Relaxed structures from a DFT study of these cases:
- B in place of one Si atom in the top plane of the Si-terminated CoSi2(111) surface
- B in place of one Si atom 1.5 Å below the Si-terminated CoSi2(111) surface
- B in place of one Si atom 4.5 Å below the Si-terminated CoSi2(111) surface
- B in place of one Si atom 6.1 Å below the Si-terminated CoSi2(111) surface

They can include metastable forms, forms that only their symmetry keeps from distorting, and reference structures, such as a clean host or a free molecule. Many lattices were held, and may come from another functional. Learned potentials proposed many of the starting structures, and made any amorphous part.

A slab (1 B, 16 Co and 31 Si atoms), relaxed in rev-vdW-DF2 with the first 12 atoms held:
48
Lattice="7.5604 0 0 -3.7802 6.5475 0 0 0 24.3" pbc="T T F"
Si 0 2.183 5.5
Si 3.78 2.183 5.5
Si -1.89 5.456 5.5
Si 1.89 5.456 5.5
Co 1.89 1.091 6.272
Co 5.67 1.091 6.272
Co 0 4.365 6.272
Co 3.78 4.365 6.272
Si 0 0 7.043
Si 3.78 0 7.043
Si -1.89 3.274 7.043
Si 1.89 3.274 7.043
Si 1.891 1.091 8.559
Si 5.67 1.091 8.559
Si 0 4.365 8.559
Si 3.78 4.365 8.565
Co 0 0.004 9.368
Co 3.78 0 9.369
Co -1.887 3.272 9.368
Co 1.887 3.272 9.368
Si 0 2.182 10.132
Si 3.78 2.183 10.112
Si -1.89 5.456 10.112
Si 1.89 5.456 10.112
Si 0 0.002 11.677
Si 3.78 -0.001 11.675
Si -1.887 3.272 11.677
Si 1.888 3.272 11.677
Co 3.78 2.188 12.432
Co -1.896 5.452 12.432
Co 1.896 5.452 12.432
Co 0 2.182 12.465
Si 1.895 1.088 13.176
Si 5.666 1.088 13.176
Si 0 4.37 13.176
Si 3.78 4.364 13.192
Si 0 2.182 14.778
Si 3.78 2.166 14.755
Si -1.876 5.464 14.755
Si 1.877 5.463 14.755
Co 1.964 1.048 15.475
Co 5.596 1.048 15.476
Co 0 4.449 15.476
Co 3.78 4.364 15.495
B -0.001 6.547 15.552
Si 0 0.027 16.155
Si -1.866 3.259 16.155
Si 1.866 3.259 16.155

A slab (1 B, 16 Co and 31 Si atoms), relaxed in rev-vdW-DF2 with the first 12 atoms held:
48
Lattice="7.5604 0 0 -3.7802 6.5475 0 0 0 24.3" pbc="T T F"
Si 0 2.183 5.5
Si 3.78 2.183 5.5
Si -1.89 5.456 5.5
Si 1.89 5.456 5.5
Co 1.89 1.091 6.272
Co 5.67 1.091 6.272
Co 0 4.365 6.272
Co 3.78 4.365 6.272
Si 0 0 7.043
Si 3.78 0 7.043
Si -1.89 3.274 7.043
Si 1.89 3.274 7.043
Si 1.89 1.081 8.553
Si 5.671 1.091 8.568
Si -0.008 4.369 8.553
Si 3.789 4.369 8.553
Co 1.89 3.273 9.346
Co -1.89 3.298 9.387
Co -3.758 6.535 9.387
Co -0.021 6.535 9.386
Si -0.003 2.18 10.086
Si 3.784 2.18 10.086
Si 1.89 5.46 10.086
Si -1.889 5.456 10.226
Si -1.888 3.293 11.691
Si 1.892 3.272 11.651
Si -3.759 6.534 11.692
Si -0.018 6.534 11.692
Co 0.005 2.182 12.382
Co 3.78 2.182 12.381
Co 1.892 5.451 12.381
Co -1.888 5.453 12.629
Si 3.746 4.342 13.15
Si 1.892 1.13 13.15
Si 5.673 1.089 13.157
Si 0.038 4.342 13.151
Si 0.009 2.184 14.693
Si 3.778 2.184 14.693
Si 1.893 5.45 14.693
Co 1.894 1.02 15.417
Co -0.055 4.398 15.416
Co 3.842 4.399 15.416
Co 5.674 1.091 15.484
B -1.886 5.455 15.543
Si 1.894 3.272 16.05
Si -1.887 3.292 16.071
Si -3.761 6.538 16.073
Si -0.012 6.537 16.074

A slab (1 B, 16 Co and 31 Si atoms), relaxed in rev-vdW-DF2 with the first 12 atoms held:
48
Lattice="7.5604 0 0 -3.7802 6.5475 0 0 0 24.3" pbc="T T F"
Si 0 2.183 5.5
Si 3.78 2.183 5.5
Si -1.89 5.456 5.5
Si 1.89 5.456 5.5
Co 1.89 1.091 6.272
Co 5.67 1.091 6.272
Co 0 4.365 6.272
Co 3.78 4.365 6.272
Si 0 0 7.043
Si 3.78 0 7.043
Si -1.89 3.274 7.043
Si 1.89 3.274 7.043
Si 0 4.35 8.523
Si 1.838 1.085 8.583
Si 5.722 1.085 8.583
Si 3.78 4.394 8.573
Co 3.78 0.006 9.301
Co -1.872 3.261 9.343
Co 1.872 3.261 9.344
Co 3.78 6.53 9.772
Si 3.78 2.206 10.026
Si -1.822 5.438 9.973
Si 1.821 5.438 9.973
Si -0.001 2.22 10.156
Si 3.778 0.197 11.588
Si -1.929 3.519 11.65
Si 1.925 3.519 11.65
B -0.002 0.642 11.812
Co -2.206 5.818 12.166
Co 2.202 5.818 12.166
Co 3.778 2.333 12.352
Co -0.002 2.596 12.412
Si -0.002 4.767 13.01
Si 1.798 1.346 13.092
Si 5.758 1.347 13.092
Si 3.778 4.506 13.159
Si -1.941 5.735 14.572
Si 1.937 5.735 14.572
Si -0.002 2.443 14.714
Si 3.778 2.412 14.674
Co -0.002 4.678 15.255
Co 1.876 1.34 15.397
Co 5.68 1.34 15.397
Co 3.778 4.6 15.424
Si -1.869 3.551 16.045
Si 1.865 3.551 16.046
Si -0.002 0.238 16.107
Si 3.778 0.249 16.051

A slab (1 B, 16 Co and 31 Si atoms), relaxed in rev-vdW-DF2 with the first 12 atoms held:
48
Lattice="7.5604 0 0 -3.7802 6.5475 0 0 0 24.3" pbc="T T F"
Si 0 2.183 5.5
Si 3.78 2.183 5.5
Si -1.89 5.456 5.5
Si 1.89 5.456 5.5
Co 1.89 1.091 6.272
Co 5.67 1.091 6.272
Co 0 4.365 6.272
Co 3.78 4.365 6.272
Si 0 0 7.043
Si 3.78 0 7.043
Si -1.89 3.274 7.043
Si 1.89 3.274 7.043
Si 3.848 4.326 8.526
Si 5.661 1.016 8.566
Si 1.82 1.132 8.582
Si 0.061 4.411 8.566
Co 3.7 0.046 9.285
Co -1.807 3.225 9.352
Co 1.944 3.493 9.466
Co 3.617 6.391 9.466
B 1.626 5.609 9.83
Si 3.818 2.183 10.019
Si -1.871 5.423 10.019
Si 0.07 2.141 10.079
Si 0.223 6.419 11.525
Si 2.108 3.049 11.679
Si -1.665 3.143 11.666
Si -3.477 6.471 11.679
Co 2.171 5.294 11.854
Co 4.017 2.014 12.334
Co -1.626 5.335 12.334
Co 0.239 2.044 12.39
Si 5.894 0.891 13.036
Si 0.285 4.271 13.036
Si 4.003 4.236 13.053
Si 2.142 0.946 13.165
Si 2.145 5.309 14.536
Si 0.25 2.038 14.673
Si 4.023 2.041 14.651
Si -1.647 5.316 14.651
Co 5.91 0.918 15.328
Co 0.269 4.244 15.328
Co 4.008 4.233 15.344
Co 2.136 0.949 15.443
Si -1.643 3.131 16.015
Si 2.135 3.14 16.075
Si -3.542 6.402 16.075
Si 0.248 6.404 16.071
